Relaxed structures from a DFT study of the aqueous cleavage of the Ge-Ge bond of Ge(GeH3)3-GeH3 (a cluster model of germanium) by water; 3 further explicit waters

They can include metastable forms and fragments. Learned potentials proposed many of the starting structures.

The reactants' complex (5 Ge, 20 H and 4 O atoms, singlet), relaxed in B3LYP-D4 in a continuum of water:
29
pbc="F F F"
Ge -0.553 1.671 0.39
Ge 1.592 0.875 -0.461
Ge 1.304 -0.672 -2.326
Ge 2.85 2.806 -1.265
Ge 2.851 -0.198 1.331
O -4.036 -0.446 0.619
O -2.509 -1.634 2.577
O -0.651 -2.346 0.688
O -2.227 -1.254 -1.288
H -0.371 3.059 1.045
H -1.14 0.721 1.451
H -1.577 1.817 -0.756
H 1.066 -2.119 -1.849
H 2.566 -0.667 -3.218
H 0.102 -0.247 -3.199
H 4.234 2.379 -1.802
H 3.072 3.831 -0.132
H 2.097 3.518 -2.41
H 3.092 0.78 2.501
H 2.082 -1.419 1.884
H 4.224 -0.692 0.825
H -4.891 -0.901 0.572
H -2.926 -0.911 -0.678
H -2.13 -0.949 3.149
H -1.77 -1.896 1.971
H 0.175 -1.844 0.776
H -3.564 -0.858 1.386
H -1.12 -1.938 -0.082
H -1.843 -0.465 -1.701

The products' complex (5 Ge, 20 H and 4 O atoms, singlet), relaxed in B3LYP-D4 in a continuum of water:
29
pbc="F F F"
Ge -0.733 1.436 -2.377
Ge 0.622 1.24 -0.357
Ge 2.366 2.953 -0.228
Ge 1.543 -0.976 0.13
Ge -1.281 -2.697 -2.396
O -0.886 -1.515 3.081
O 0.564 0.815 3.366
O -2.419 -0.372 1.104
O -0.596 1.633 0.983
H -1.999 0.563 -2.28
H 0.085 1.003 -3.609
H -1.163 2.907 -2.563
H 3.425 2.728 -1.327
H 1.763 4.362 -0.408
H 3.07 2.897 1.145
H 2.452 -1.435 -1.028
H 0.437 -2.029 0.338
H 2.397 -0.905 1.416
H -0.752 -4.119 -2.138
H -2.127 -2.689 -3.683
H -0.1 -1.728 -2.549
H -0.307 -2.16 2.645
H -1.477 -1.186 2.357
H 0.101 -0.059 3.327
H 1.48 0.616 3.119
H -1.803 0.401 1.001
H -2.322 -0.877 0.282
H -2.161 -2.264 -1.212
H -0.18 1.456 1.862

An intermediate (5 Ge, 20 H and 4 O atoms, singlet), relaxed in B3LYP-D4 in a continuum of water:
29
pbc="F F F"
Ge -0.97 0.581 -3.296
Ge 0.307 0.711 -1.213
Ge 1.83 2.618 -1.169
Ge 1.331 -1.431 -0.622
Ge -3.122 -1.364 -0.037
O -0.597 -1.885 2.672
O -0.11 0.652 2.437
O 2.47 1.022 2.472
O -0.932 1.119 0.129
H -2.099 1.631 -3.284
H -1.588 -0.817 -3.489
H -0.033 0.874 -4.486
H 3.084 2.289 -2.001
H 1.146 3.865 -1.767
H 2.267 2.955 0.272
H 0.242 -2.512 -0.467
H 2.133 -1.349 0.692
H 2.293 -1.858 -1.752
H -2.766 -2.386 1.16
H -4.7 -1.577 0.115
H -2.939 -2.472 -1.173
H 0.123 -2.389 2.259
H -1.378 -2.062 2.104
H -0.279 -0.347 2.556
H 0.895 0.794 2.456
H 2.666 1.738 1.844
H 2.879 0.235 2.075
H -1.702 0.476 0.057
H -0.45 0.888 1.457

An intermediate (5 Ge, 20 H and 4 O atoms, singlet), relaxed in B3LYP-D4 in a continuum of water:
29
pbc="F F F"
Ge -0.71 2.357 -1.464
Ge -0.821 -0.05 -1.072
Ge -3.039 -0.927 -0.536
Ge 0.518 -1.419 -2.585
Ge -0.547 -2.909 2.024
O 2.905 0.25 -0.05
O 2.517 2.711 1.133
O 0.176 -0.239 0.574
O 0.129 1.846 2.089
H -1.44 3.114 -0.339
H -1.397 2.655 -2.81
H 0.76 2.81 -1.524
H -3.508 -0.348 0.812
H -4.016 -0.489 -1.646
H -3.016 -2.464 -0.459
H -0.237 -1.576 -3.918
H 1.878 -0.742 -2.845
H 0.747 -2.806 -1.956
H -1.972 -3.061 2.702
H 0.314 -3.516 3.211
H -0.608 -4.214 1.125
H 2.953 0.245 -1.019
H 2.762 1.869 0.676
H 0.986 2.258 1.799
H 3.2 2.842 1.808
H 1.994 -0.055 0.147
H -0.059 -1.161 1.128
H 0.092 0.563 1.209
H -0.563 2.455 1.785

A reactant or product on its own (4 Ge, 10 H and 1 O atoms, singlet), relaxed in B3LYP-D4 in a continuum of water:
15
pbc="F F F"
O 1.808 0.984 -0.81
Ge 0.306 0.133 -0.14
Ge 0.783 -2.222 -0.567
Ge 0.159 0.662 2.246
Ge -1.631 0.958 -1.389
H 1.74 1.945 -0.694
H 2.061 -2.662 0.175
H -0.398 -3.08 -0.07
H 0.976 -2.472 -2.077
H 1.419 0.174 2.992
H 0.029 2.186 2.452
H -1.077 -0.023 2.864
H -1.779 2.484 -1.209
H -2.918 0.277 -0.878
H -1.479 0.656 -2.895
